Relaxed structures from a DFT study of interstitial Ni at the threading mixed (a+c) dislocation in GaN (P63mc)

They can include metastable forms and reference structures, such as a clean host or a free molecule. Learned potentials proposed many of the starting structures, and made any amorphous part.

The defect in the dipole's cell (Ga336N336Ni), relaxed in r2SCAN:
673
Lattice="19.2073 -19.3712 2.4399 18.9034 19.3712 -3.2153 0 0 10.3674" pbc="T T T"
N 21.714 9.217 -1.769
N 16.958 12.004 -1.83
N 23.346 11.995 -1.783
N 20.18 11.985 -1.736
N 15.527 14.878 -1.724
N 18.767 14.77 -1.618
N 21.945 14.762 -1.615
Ga 28.042 7.45 -1.512
Ga 13.679 10.166 -1.547
Ga 15.297 7.292 -1.377
Ga 26.453 10.163 -1.371
N 20.654 17.539 -1.401
N 17.487 17.585 -1.388
Ga 16.898 10.123 -1.257
Ga 15.348 12.977 -1.27
Ga 24.913 7.427 -1.204
Ga 23.304 10.159 -1.173
Ga 24.947 12.916 -1.177
Ga 26.616 4.721 -1.137
Ga 18.548 7.353 -1.136
Ga 21.757 7.391 -1.084
Ga 20.121 10.134 -1.135
Ga 18.589 12.901 -1.094
Ga 21.787 12.907 -1.071
Ga 20.329 4.616 -0.919
Ga 23.502 4.654 -0.948
Ga 17.211 15.71 -0.944
Ga 20.393 15.676 -0.907
Ga 28.585 2.095 -0.811
Ga 25.434 1.932 -0.719
Ga 19.115 18.46 -0.675
Ga 35.343 0.974 -0.598
Ga 32.203 1.251 -0.597
Ga 19.129 1.827 -0.635
Ga 22.284 1.873 -0.649
Ga 30.293 -0.509 -0.502
Ga 24.175 -0.877 -0.358
Ga 27.28 -0.757 -0.394
N 32.57 4.782 -0.374
N 7.083 4.641 -0.277
Ga 29.13 -3.431 -0.088
Ga 12.848 0.539 -0.128
Ga 34.169 3.78 -0.105
N 10.358 4.575 -0.11
N 8.862 7.393 -0.066
Ga 9.886 0.842 0.035
Ga 6.739 0.913 0.048
Ga 3.578 0.921 0.068
N 10.525 10.201 0.092
N 12.122 7.318 0.222
Ga 16.778 -3.799 0.307
Ga 5.448 3.697 0.27
Ga 8.658 3.665 0.335
N 29.554 4.805 0.258
N 13.725 4.403 0.409
N 27.98 7.474 0.428
N 13.748 10.147 0.426
Ga 7.21 6.469 0.452
Ga 11.93 3.574 0.56
Ga 10.429 6.412 0.64
N 15.336 7.272 0.596
N 26.409 10.185 0.573
Ga 31.221 -6.349 0.716
N 12.2 -4.773 0.723
Ga 31.188 4.085 0.709
N 24.89 7.422 0.741
N 16.93 10.115 0.709
N 15.417 12.97 0.702
Ga 15.393 -6.588 0.827
N 26.588 4.699 0.804
N 18.568 7.329 0.827
N 20.124 10.133 0.822
N 23.283 10.168 0.777
N 24.904 12.947 0.772
N 10.643 -7.438 0.882
N 17.125 4.502 0.924
Ga 29.607 6.609 0.879
N 21.759 7.377 0.869
Ga 12.088 9.2 0.866
N 18.6 12.917 0.866
N 21.766 12.929 0.883
N 20.356 4.583 1.041
N 23.513 4.63 1.003
Ga 13.677 6.285 1.022
N 17.247 15.738 1.018
N 20.377 15.711 1.049
N 33.553 -1.582 1.078
N 28.638 2.026 1.138
Ga 28.021 9.276 1.059
Ga 13.752 11.999 1.095
N 7.555 -7.387 1.238
Ga 13.841 -4.062 1.182
N 25.467 1.898 1.239
Ga 15.294 9.155 1.201
Ga 12.275 -6.585 1.332
N 9.23 -4.667 1.269
N 32.245 1.349 1.338
N 16.003 1.639 1.345
N 19.157 1.782 1.324
N 22.315 1.839 1.307
Ga 26.501 6.539 1.308
Ga 24.883 9.251 1.343
N 19.081 18.503 1.279
N 30.283 -0.481 1.418
N 35.384 1.061 1.359
Ga 28.191 3.851 1.394
Ga 16.957 6.394 1.407
Ga 18.521 9.194 1.417
Ga 16.966 11.967 1.382
Ga 10.693 -9.24 1.497
N 6.172 -4.608 1.505
Ni 30.925 -3.76 1.458
Ga 33.272 -3.434 1.503
Ga 20.191 6.45 1.549
Ga 23.37 6.485 1.516
Ga 21.724 9.225 1.462
Ga 20.179 11.971 1.491
Ga 23.353 11.991 1.451
Ga 15.636 14.779 1.526
N 11.203 -1.986 1.562
N 21.057 -0.961 1.641
N 24.204 -0.913 1.595
N 27.296 -0.784 1.55
Ga 15.594 3.512 1.579
Ga 18.782 14.742 1.611
Ga 21.94 14.745 1.617
N 8.066 -1.849 1.689
N 14.757 -1.366 1.697
N 17.888 -1.055 1.711
Ga 18.803 3.653 1.737
Ga 25.125 3.75 1.669
Ga 9.168 -6.505 1.781
Ga 10.833 -3.823 1.849
N 4.911 -1.83 1.775
Ga 35.194 -0.81 1.804
N 12.83 0.569 1.801
Ga 21.989 3.703 1.758
N 34.144 3.872 1.829
Ga 17.479 17.546 1.839
Ga 20.635 17.517 1.828
N 22.988 -3.707 1.911
N 26.154 -3.658 1.925
N 29.162 -3.376 1.891
Ga 32.104 -0.584 1.908
N 19.85 -3.749 2.002
N 3.606 0.946 2.023
N 6.765 0.941 2.002
N 9.901 0.883 1.986
Ga 23.95 0.961 2.02
Ga 27.125 1.084 1.96
Ga 30.367 1.507 2.02
N 23.074 -14.724 2.13
N 24.804 -6.459 2.137
Ga 7.776 -3.708 2.14
Ga 17.66 0.832 2.094
Ga 20.791 0.914 2.062
Ga 33.858 2.017 2.147
N 19.904 -14.72 2.202
N 24.829 -11.968 2.248
N 23.265 -9.227 2.247
N 21.612 -6.489 2.169
N 16.758 -3.883 2.244
Ga 14.651 0.578 2.244
N 5.474 3.721 2.227
N 21.63 -11.981 2.269
N 26.486 -9.196 2.301
N 28.06 -6.381 2.277
Ga 4.649 -3.69 2.269
Ga 25.84 -1.773 2.326
Ga 28.957 -1.543 2.284
N 8.69 3.7 2.297
N 16.784 -14.659 2.396
N 18.474 -11.971 2.434
N 20.089 -9.25 2.351
N 18.466 -6.54 2.361
Ga 19.537 -1.883 2.423
Ga 22.688 -1.835 2.354
Ga 12.878 -1.4 2.403
Ga 9.711 -1.002 2.388
N 7.232 6.487 2.412
Ga 16.382 -2.036 2.524
Ga 3.367 -0.92 2.51
Ga 6.533 -0.928 2.461
N 11.964 3.598 2.518
N 31.06 3.761 2.524
Ga 19.618 -18.448 2.553
N 16.934 -9.258 2.615
Ga 24.616 -4.583 2.626
N 10.465 6.43 2.607
Ga 21.481 -15.682 2.736
N 31.413 -6.37 2.737
Ga 21.463 -4.624 2.666
Ga 27.846 -4.477 2.716
Ga 11.565 1.701 2.716
Ga 8.391 1.819 2.73
Ga 5.222 1.853 2.722
N 15.335 -11.938 2.754
Ga 23.228 -7.373 2.821
N 15.336 -6.561 2.766
Ga 18.373 -4.686 2.845
Ga 2.06 1.852 2.752
N 29.544 6.542 2.817
N 12.124 9.193 2.839
Ga 18.341 -15.674 2.853
Ga 20.063 -12.918 2.945
Ga 23.224 -12.906 2.853
Ga 21.694 -10.154 2.93
Ga 24.873 -10.123 2.899
Ga 20.08 -7.413 2.937
Ga 26.441 -7.321 2.861
Ga 7.103 4.614 2.945
Ga 32.671 4.682 2.874
Ga 28.083 -10.114 3.027
N 13.786 -9.241 3.009
N 13.723 -3.778 2.999
N 13.738 6.295 3
N 27.971 9.244 2.999
Ga 18.549 -10.165 3.115
Ga 29.7 -7.272 3.13
Ga 10.362 4.532 3.103
Ga 8.849 7.376 3.149
N 13.758 12.041 3.065
Ga 16.938 -12.887 3.183
N 12.205 -11.894 3.198
Ga 16.963 -7.443 3.228
N 15.321 9.161 3.174
N 12.214 -6.527 3.271
Ga 15.311 -4.723 3.322
N 28.095 3.745 3.335
N 26.447 6.49 3.252
N 24.855 9.233 3.289
Ga 10.487 10.18 3.301
Ga 15.412 -10.145 3.446
N 10.638 -9.207 3.438
N 33.399 -3.473 3.449
N 16.983 6.376 3.373
Ga 12.082 7.295 3.431
N 18.535 9.191 3.378
N 21.717 9.214 3.415
N 16.98 11.986 3.351
N 20.188 11.981 3.448
N 23.349 11.994 3.401
Ga 31.732 -4.522 3.509
N 15.538 3.52 3.519
Ga 29.695 4.748 3.506
N 20.182 6.426 3.505
N 23.338 6.45 3.466
N 15.565 14.821 3.481
Ga 13.831 -12.803 3.596
N 25.066 3.686 3.616
Ga 13.76 4.417 3.644
Ga 13.692 10.148 3.648
N 18.772 14.765 3.573
N 21.948 14.761 3.571
Ga 13.838 -7.447 3.667
N 9.109 -6.463 3.724
N 18.765 3.621 3.696
N 21.943 3.658 3.712
Ga 28.042 7.45 3.672
N 10.738 -3.738 3.784
N 35.17 -0.782 3.755
N 32.117 -0.581 3.843
Ga 15.301 7.284 3.81
Ga 26.454 10.163 3.813
N 20.652 17.537 3.785
N 17.481 17.569 3.798
Ga 12.266 -10.107 3.868
N 27.083 0.988 3.922
Ga 16.907 10.111 3.929
Ga 15.371 12.928 3.926
Ga 12.351 -4.729 3.969
N 17.614 0.79 4.043
N 20.744 0.863 4.015
N 23.898 0.903 3.976
N 30.303 1.353 3.96
Ga 26.618 4.718 4.048
Ga 18.552 7.347 4.049
Ga 24.914 7.425 3.98
Ga 20.125 10.131 4.05
Ga 23.306 10.158 4.011
Ga 24.948 12.916 4.007
Ga 10.711 -7.417 4.127
N 7.712 -3.657 4.086
N 33.855 2.092 4.098
Ga 17.082 4.554 4.138
Ga 21.759 7.388 4.1
Ga 18.597 12.895 4.091
Ga 21.79 12.906 4.114
N 4.605 -3.649 4.22
N 28.978 -1.747 4.246
N 14.615 0.549 4.176
Ga 23.507 4.65 4.237
N 22.65 -1.888 4.308
N 25.819 -1.837 4.282
Ga 33.54 -1.688 4.31
N 12.824 -1.326 4.338
N 9.654 -0.949 4.347
Ga 20.332 4.613 4.266
Ga 17.209 15.696 4.26
Ga 20.393 15.673 4.282
N 19.492 -1.938 4.377
N 6.477 -0.881 4.417
Ga 28.598 2.086 4.377
N 19.647 -18.413 4.508
Ga 7.583 -7.387 4.479
Ga 9.262 -4.692 4.513
N 16.382 -2.115 4.474
N 3.321 -0.877 4.463
Ga 19.134 1.825 4.549
Ga 22.293 1.869 4.535
Ga 25.451 1.919 4.469
Ga 19.107 18.454 4.51
N 21.424 -4.664 4.618
N 24.619 -4.619 4.584
Ga 35.366 0.994 4.592
Ga 32.217 1.255 4.584
Ga 15.982 1.715 4.567
N 21.501 -15.657 4.689
Ga 6.171 -4.623 4.741
N 27.918 -4.543 4.693
Ga 30.332 -0.526 4.671
N 11.503 1.786 4.673
N 2.015 1.893 4.705
N 5.18 1.893 4.676
N 8.353 1.868 4.686
N 18.351 -15.63 4.801
N 23.233 -12.89 4.807
N 23.209 -7.388 4.776
N 26.441 -7.343 4.826
N 18.301 -4.743 4.789
Ga 11.152 -2.073 4.797
Ga 24.204 -0.883 4.826
Ga 27.352 -0.804 4.797
N 32.569 4.783 4.81
N 20.057 -12.898 4.894
N 21.679 -10.151 4.881
N 24.877 -10.122 4.856
N 20.037 -7.431 4.885
Ga 8.037 -1.883 4.917
Ga 14.731 -1.284 4.936
Ga 17.873 -0.994 4.933
Ga 21.044 -0.923 4.868
N 7.084 4.639 4.906
N 28.105 -10.118 4.991
Ga 4.887 -1.852 5.004
N 16.909 -12.86 5.124
N 18.514 -10.162 5.059
N 29.717 -7.304 5.096
Ga 22.989 -3.674 5.138
Ga 26.193 -3.624 5.138
Ga 12.85 0.538 5.055
Ga 34.172 3.787 5.078
N 10.359 4.574 5.074
N 8.859 7.387 5.115
N 16.895 -7.473 5.17
Ga 19.846 -3.709 5.234
Ga 9.888 0.842 5.218
Ga 6.742 0.914 5.232
Ga 18.116 -17.489 5.27
N 15.195 -4.814 5.259
Ga 29.511 -3.576 5.346
Ga 3.583 0.923 5.252
N 10.516 10.186 5.27
Ga 19.961 -14.75 5.437
Ga 23.111 -14.749 5.359
N 15.355 -10.162 5.387
Ga 21.614 -6.462 5.401
Ga 24.793 -6.431 5.363
N 31.377 -4.431 5.383
N 29.551 4.801 5.445
N 12.121 7.318 5.405
N 13.761 -12.845 5.536
Ga 21.661 -11.989 5.502
Ga 24.838 -11.977 5.473
Ga 23.272 -9.215 5.476
Ga 26.47 -9.193 5.523
Ga 28.022 -6.39 5.489
Ga 16.784 -3.799 5.491
Ga 5.449 3.696 5.454
Ga 8.659 3.664 5.518
Ga 16.86 -14.705 5.637
Ga 20.116 -9.239 5.588
N 13.763 -7.481 5.607
Ga 18.489 -6.511 5.601
N 13.727 4.404 5.594
Ga 7.208 6.465 5.635
N 27.979 7.472 5.612
N 13.726 10.17 5.619
Ga 18.526 -11.986 5.673
Ga 11.931 3.574 5.744
N 12.203 -10.137 5.807
Ga 10.429 6.411 5.824
N 15.332 7.281 5.782
N 26.408 10.185 5.757
Ga 16.982 -9.268 5.857
Ga 31.294 -6.353 5.908
N 12.202 -4.773 5.906
Ga 31.187 4.085 5.895
N 24.891 7.42 5.926
N 16.922 10.124 5.894
N 15.38 12.965 5.89
Ga 15.399 -11.974 5.995
Ga 15.395 -6.588 6.011
N 26.592 4.692 5.99
N 18.567 7.332 6.011
N 20.119 10.136 6.006
N 23.281 10.169 5.961
N 24.9 12.948 5.956
N 10.644 -7.438 6.066
N 17.124 4.505 6.108
Ga 29.605 6.607 6.063
N 21.759 7.377 6.054
Ga 12.081 9.199 6.052
N 18.581 12.918 6.05
N 21.758 12.93 6.067
N 20.357 4.584 6.225
N 23.517 4.627 6.187
Ga 13.676 6.287 6.206
Ga 28.019 9.275 6.242
N 17.144 15.727 6.213
N 20.34 15.707 6.235
Ga 13.843 -9.271 6.253
N 33.515 -1.651 6.26
N 28.646 2.009 6.327
Ga 13.693 12.051 6.27
Ga 12.272 -11.933 6.442
N 7.556 -7.388 6.422
Ga 13.843 -4.062 6.364
N 25.482 1.882 6.426
Ga 15.282 9.172 6.384
Ga 12.276 -6.585 6.516
N 9.231 -4.667 6.453
Ga 33.213 -3.538 6.505
N 32.246 1.325 6.526
N 16.004 1.641 6.528
N 19.159 1.783 6.508
N 22.321 1.838 6.491
Ga 26.502 6.535 6.492
Ga 24.881 9.251 6.526
N 19.055 18.496 6.462
N 30.307 -0.541 6.597
N 35.373 1.031 6.55
Ga 28.193 3.838 6.58
Ga 16.954 6.399 6.59
Ga 18.515 9.2 6.601
Ga 21.721 9.226 6.645
Ga 16.941 11.981 6.571
Ga 23.347 11.993 6.635
Ga 10.693 -9.24 6.681
N 6.173 -4.608 6.689
N 11.204 -1.986 6.746
N 27.346 -0.842 6.743
Ga 20.19 6.452 6.732
Ga 23.37 6.483 6.699
Ga 20.167 11.977 6.675
Ga 15.445 14.804 6.664
N 21.064 -0.961 6.824
N 24.22 -0.919 6.78
Ga 15.593 3.514 6.761
Ga 18.721 14.745 6.791
Ga 21.919 14.747 6.8
N 8.067 -1.849 6.873
N 14.759 -1.364 6.881
N 17.892 -1.055 6.894
Ga 18.803 3.654 6.92
Ga 21.991 3.702 6.941
Ga 25.131 3.74 6.85
Ga 9.168 -6.505 6.965
Ga 10.834 -3.823 7.033
N 4.911 -1.831 6.959
Ga 35.17 -0.85 6.988
N 12.83 0.569 6.984
N 34.144 3.864 7.012
Ga 17.442 17.539 7.021
Ga 20.617 17.516 7.01
N 23.003 -3.708 7.092
N 26.192 -3.669 7.093
Ga 32.118 -0.592 7.101
Ga 27.141 1.045 7.136
N 18.071 -17.443 7.223
N 19.856 -3.748 7.184
N 3.605 0.944 7.207
N 6.765 0.941 7.186
N 9.901 0.883 7.169
Ga 20.794 0.914 7.244
Ga 23.955 0.956 7.203
Ga 30.361 1.471 7.199
N 23.076 -14.723 7.313
N 24.805 -6.463 7.321
Ga 7.776 -3.708 7.324
N 29.457 -3.565 7.305
Ga 17.661 0.833 7.277
Ga 33.856 2.01 7.331
N 19.909 -14.716 7.386
N 24.827 -11.972 7.43
N 23.264 -9.227 7.43
N 21.613 -6.488 7.352
N 16.761 -3.881 7.427
Ga 29.015 -1.651 7.45
Ga 14.651 0.578 7.428
N 5.473 3.719 7.411
N 21.631 -11.98 7.452
N 20.089 -9.248 7.535
N 26.48 -9.206 7.484
N 18.466 -6.539 7.544
N 28.044 -6.425 7.452
Ga 4.649 -3.69 7.455
Ga 22.694 -1.836 7.535
Ga 25.852 -1.785 7.506
N 8.689 3.699 7.481
N 16.788 -14.655 7.58
N 18.475 -11.968 7.618
Ga 19.54 -1.882 7.605
Ga 12.878 -1.401 7.586
Ga 9.711 -1.002 7.572
Ga 6.532 -0.929 7.645
N 7.228 6.481 7.595
Ga 19.629 -18.444 7.737
Ga 16.384 -2.035 7.707
Ga 3.365 -0.921 7.694
N 11.964 3.598 7.702
N 31.065 3.76 7.708
N 16.934 -9.257 7.799
Ga 21.469 -4.623 7.848
Ga 24.628 -4.586 7.801
N 10.464 6.428 7.79
Ga 21.484 -15.68 7.92
N 15.334 -11.936 7.937
N 15.336 -6.56 7.949
N 31.332 -6.35 7.857
Ga 27.841 -4.524 7.855
Ga 11.566 1.701 7.899
Ga 2.057 1.849 7.936
Ga 8.391 1.818 7.914
Ga 5.221 1.851 7.906
Ga 18.347 -15.667 8.039
Ga 23.223 -12.907 8.037
Ga 23.226 -7.373 8.005
Ga 18.376 -4.685 8.028
N 29.544 6.542 8.001
N 12.115 9.193 8.025
Ga 20.064 -12.916 8.129
Ga 21.693 -10.154 8.114
Ga 24.868 -10.129 8.082
Ga 20.081 -7.411 8.121
Ga 26.428 -7.336 8.052
Ga 7.101 4.611 8.129
Ga 32.672 4.681 8.057
Ga 28.076 -10.124 8.208
N 13.785 -9.24 8.193
N 13.723 -3.777 8.182
N 13.736 6.297 8.184
N 27.971 9.244 8.183
N 13.709 12.082 8.244
Ga 18.549 -10.163 8.299
Ga 29.666 -7.298 8.304
Ga 10.362 4.531 8.286
Ga 8.843 7.368 8.334
Ga 16.939 -12.884 8.367
N 12.203 -11.895 8.382
Ga 16.963 -7.441 8.412
Ga 31.277 -4.449 8.398
N 26.446 6.492 8.435
N 15.311 9.175 8.354
N 12.213 -6.527 8.455
Ga 15.312 -4.722 8.505
N 33.086 -3.564 8.459
N 28.094 3.749 8.518
N 24.854 9.234 8.472
Ga 10.467 10.164 8.486
Ga 15.411 -10.144 8.63
N 10.637 -9.206 8.622
N 16.979 6.382 8.555
N 23.336 6.453 8.649
Ga 12.08 7.296 8.615
N 18.528 9.199 8.561
N 15.536 3.522 8.701
Ga 29.697 4.747 8.687
N 20.179 6.43 8.689
Ga 13.83 -12.802 8.78
N 25.061 3.692 8.796
Ga 13.758 4.418 8.827
Ga 13.838 -7.446 8.851
N 9.107 -6.462 8.908
N 35.108 -0.824 8.934
N 18.762 3.624 8.878
N 21.939 3.661 8.895
N 10.736 -3.738 8.968
N 32.075 -0.591 9.039
Ga 12.265 -10.108 9.051
N 27.06 1.004 9.094
N 30.284 1.35 9.135
Ga 12.35 -4.728 9.153
N 17.61 0.791 9.226
N 20.736 0.865 9.197
N 23.886 0.907 9.158
Ga 10.71 -7.417 9.311
N 7.707 -3.658 9.27
N 33.843 2.084 9.278
Ga 17.079 4.557 9.32
N 4.591 -3.65 9.405
N 28.893 -1.679 9.393
N 14.612 0.55 9.36
N 22.629 -1.888 9.489
N 25.779 -1.837 9.462
Ga 33.457 -1.747 9.483
N 12.822 -1.325 9.522
N 9.651 -0.949 9.531
N 19.482 -1.938 9.559
N 3.309 -0.879 9.648
N 6.472 -0.882 9.601
N 19.645 -18.419 9.692
Ga 7.58 -7.386 9.663
Ga 9.259 -4.692 9.697
N 16.378 -2.115 9.657
N 21.399 -4.669 9.798
N 24.552 -4.63 9.757
N 27.704 -4.586 9.809
Ga 15.979 1.717 9.751
N 21.499 -15.66 9.873
Ga 6.163 -4.622 9.925
N 11.501 1.786 9.857
N 2.007 1.89 9.889
N 5.176 1.892 9.861
N 8.35 1.868 9.87
N 18.348 -15.64 9.987
N 23.23 -12.893 9.991
N 24.87 -10.129 10.04
N 23.197 -7.395 9.959
N 26.419 -7.356 10.016
N 18.291 -4.745 9.972
Ga 11.15 -2.073 9.98
N 20.054 -12.902 10.078
N 21.674 -10.155 10.065
N 20.03 -7.435 10.068
Ga 8.033 -1.882 10.1
Ga 14.728 -1.283 10.119
Ga 17.867 -0.993 10.117
Ga 21.031 -0.921 10.052
N 18.511 -10.165 10.243
N 28.091 -10.135 10.173
N 30.846 -4.585 10.225
Ga 4.879 -1.852 10.187
N 16.908 -12.864 10.308
N 29.667 -7.348 10.278
Ga 22.952 -3.675 10.323
Ga 26.085 -3.626 10.333
N 16.892 -7.474 10.354
N 15.19 -4.815 10.442
Ga 19.832 -3.709 10.419
Ga 18.108 -17.502 10.454
Ga 23.109 -14.752 10.543
Ga 24.775 -6.436 10.546
Ga 19.957 -14.755 10.621
N 15.354 -10.163 10.571
Ga 21.606 -6.464 10.584
N 13.762 -12.846 10.72
Ga 21.659 -11.992 10.686
Ga 24.835 -11.981 10.657
Ga 23.266 -9.219 10.66
Ga 26.463 -9.2 10.706
Ga 27.995 -6.385 10.675
Ga 16.859 -14.709 10.82
Ga 20.113 -9.241 10.772
N 13.762 -7.482 10.79
Ga 18.485 -6.512 10.785
Ga 18.525 -11.989 10.857
N 12.202 -10.138 10.99
Ga 16.98 -9.269 11.04
Ga 15.4 -11.975 11.179
Ga 13.842 -9.271 11.436
Ga 12.273 -11.934 11.625
N 18.054 -17.457 12.405
